Relaxed structures from a DFT study of a free-standing (10-10) film of 4 cation layers cut from α (corundum, R-3c) Al2O3; indexed on a 4.8 × 4.8 × 13.0 Å cell, bare

They can include metastable forms, forms that only their symmetry keeps from distorting, and reference structures, such as a clean host or a free molecule. Many lattices were held, and may come from another functional. Learned potentials proposed many of the starting structures, and made any amorphous part.

A film (16 Al and 24 O atoms), relaxed in r2SCAN+rVV10:
40
Lattice="4.7496 0 0 0 12.9631 0 0 0 19.4" pbc="T T F"
O 1.968 9.081 6.991
O 3.726 3.466 7.052
O 0.624 0.855 7.506
O 1.52 5.936 7.475
O 3.425 11.883 7.463
Al 2.131 0.087 7.805
Al 2.516 4.444 7.768
Al 2.294 7.584 7.815
Al 2.524 10.405 7.872
O 4.039 7.557 8.146
Al 4.582 2.477 8.18
O 1.43 3.247 8.564
O 3.217 1.101 8.715
Al 0.246 6.113 8.791
O 1.339 11.61 8.812
Al 4.549 12.728 8.807
O 3.437 5.26 9.085
O 1.429 7.8 9.388
O 3.287 9.907 9.369
Al 4.559 8.618 9.538
Al 2.184 2.183 9.862
O 0.912 0.895 10.031
O 3.803 3.002 10.012
O 1.062 5.541 10.315
Al 2.621 4.689 10.609
Al 2.175 11.036 10.593
O 3.714 12.155 10.589
O 0.843 9.7 10.686
O 3.806 7.555 10.836
Al 2.208 8.324 11.22
O 1.664 3.245 11.254
Al 0.15 0.396 11.528
Al 4.669 3.217 11.585
Al 0.141 6.357 11.632
Al 4.507 10.714 11.596
O 3.896 4.865 11.925
O 2.999 9.946 11.894
O 1.051 11.881 11.937
O 1.353 7.335 12.348
O 4.343 1.721 12.409

A film (16 Al and 24 O atoms), relaxed in r2SCAN+rVV10:
40
Lattice="4.7496 0 0 0 12.9631 0 0 0 20.1" pbc="T T F"
O 2.623 12.68 7.002
O 2.04 6.178 7.116
O 3.184 2.91 7.618
O 1.726 9.449 7.708
Al 2.391 4.617 7.832
Al 2.492 11.142 7.82
Al 2.375 1.183 7.896
Al 2.292 7.682 7.982
O 4.139 10.881 8.433
O 0.697 1.158 8.493
O 3.913 7.982 8.633
O 1.106 3.842 8.849
Al 4.463 2.644 8.944
Al 0.337 9.386 8.94
O 3.287 5.249 9.242
Al 4.742 12.51 9.2
O 1.661 11.709 9.294
O 3.273 1.053 9.444
O 1.344 7.637 9.527
Al 4.478 6.541 9.719
Al 2.103 4.272 10.38
O 3.719 3.176 10.573
O 0.899 9.761 10.656
O 4.036 12.068 10.805
O 0.912 5.564 10.857
Al 2.367 11.266 10.9
Al 2.712 1.427 11.16
Al 2.089 8.169 11.156
O 3.481 6.97 11.251
O 1.538 2.83 11.467
O 3.073 9.655 11.607
O 1.764 12.895 11.667
Al 4.668 3.131 12.118
Al 0 9.63 12.203
Al 0.017 6.196 12.268
Al 0.117 12.634 12.28
O 4.101 1.364 12.391
O 0.809 7.903 12.481
O 4.418 4.634 12.984
O 0.247 11.096 13.098

A film (16 Al and 24 O atoms), relaxed in r2SCAN+rVV10:
40
Lattice="4.7496 0 0 0 12.9631 0 0 0 19.9" pbc="T T F"
O 2.051 6.201 7.031
O 2.826 12.633 7.017
O 3.339 3.009 7.293
O 1.56 9.455 7.546
Al 3.233 1.208 7.73
Al 2.591 4.679 7.662
Al 2.268 7.731 7.816
Al 2.424 11.118 7.777
O 0.164 1.4 8.271
O 3.913 7.896 8.44
Al 4.58 3.244 8.657
O 3.987 5.047 8.662
O 1.492 3.886 8.782
Al 0.244 9.317 8.882
O 3.63 10.488 8.934
O 1.393 11.645 9.104
Al 1.01 0.352 9.356
O 2.569 1.208 9.409
O 1.353 7.605 9.369
Al 4.593 6.491 9.481
Al 2.532 10.792 10.419
O 4.556 3.113 10.491
Al 1.366 3.968 10.544
O 1.023 9.679 10.531
O 0.983 5.639 10.796
O 3.495 6.795 10.966
Al 2.131 7.967 11.018
O 0.884 0.434 11.118
Al 2.545 1.077 11.243
O 3.138 12.237 11.238
O 3.213 9.388 11.46
O 2.211 2.92 11.63
Al 4.701 6.166 12.123
Al 0.107 9.553 12.084
Al 3.892 3.113 12.17
Al 4.534 12.605 12.238
O 0.816 7.829 12.354
O 3.786 1.311 12.607
O 4.299 4.651 12.883
O 0.324 11.083 12.869

A film (16 Al and 24 O atoms), relaxed in r2SCAN+rVV10:
40
Lattice="4.7496 0 0 0 12.9631 0 0 0 20" pbc="T T F"
O 1.983 6.128 7.012
O 2.705 12.61 7.011
O 3.191 2.901 7.582
O 1.499 9.382 7.582
Al 2.364 4.597 7.759
Al 2.325 11.079 7.759
Al 2.487 1.148 7.879
Al 2.203 7.629 7.878
O 0.85 1.331 8.532
O 3.84 7.813 8.531
O 1.067 3.952 8.813
O 3.624 10.434 8.813
Al 4.479 2.746 8.913
Al 0.212 9.228 8.914
O 3.273 5.196 9.159
O 1.419 11.678 9.16
O 3.412 1.095 9.445
O 1.279 7.577 9.444
Al 4.452 6.452 9.649
Al 0.239 12.934 9.65
Al 2.077 4.339 10.351
Al 2.614 10.82 10.351
O 3.654 3.213 10.555
O 1.037 9.695 10.556
O 0.898 5.595 10.841
O 3.794 12.076 10.841
Al 2.587 1.563 11.087
Al 2.104 8.044 11.087
O 1.249 0.357 11.188
O 3.442 6.839 11.187
O 1.465 2.978 11.469
O 3.226 9.46 11.468
Al 4.578 3.161 12.122
Al 0.113 9.643 12.122
Al 4.739 6.193 12.241
Al 4.701 12.675 12.242
O 3.874 1.408 12.418
O 0.817 7.89 12.418
O 4.357 4.663 12.988
O 0.333 11.144 12.989
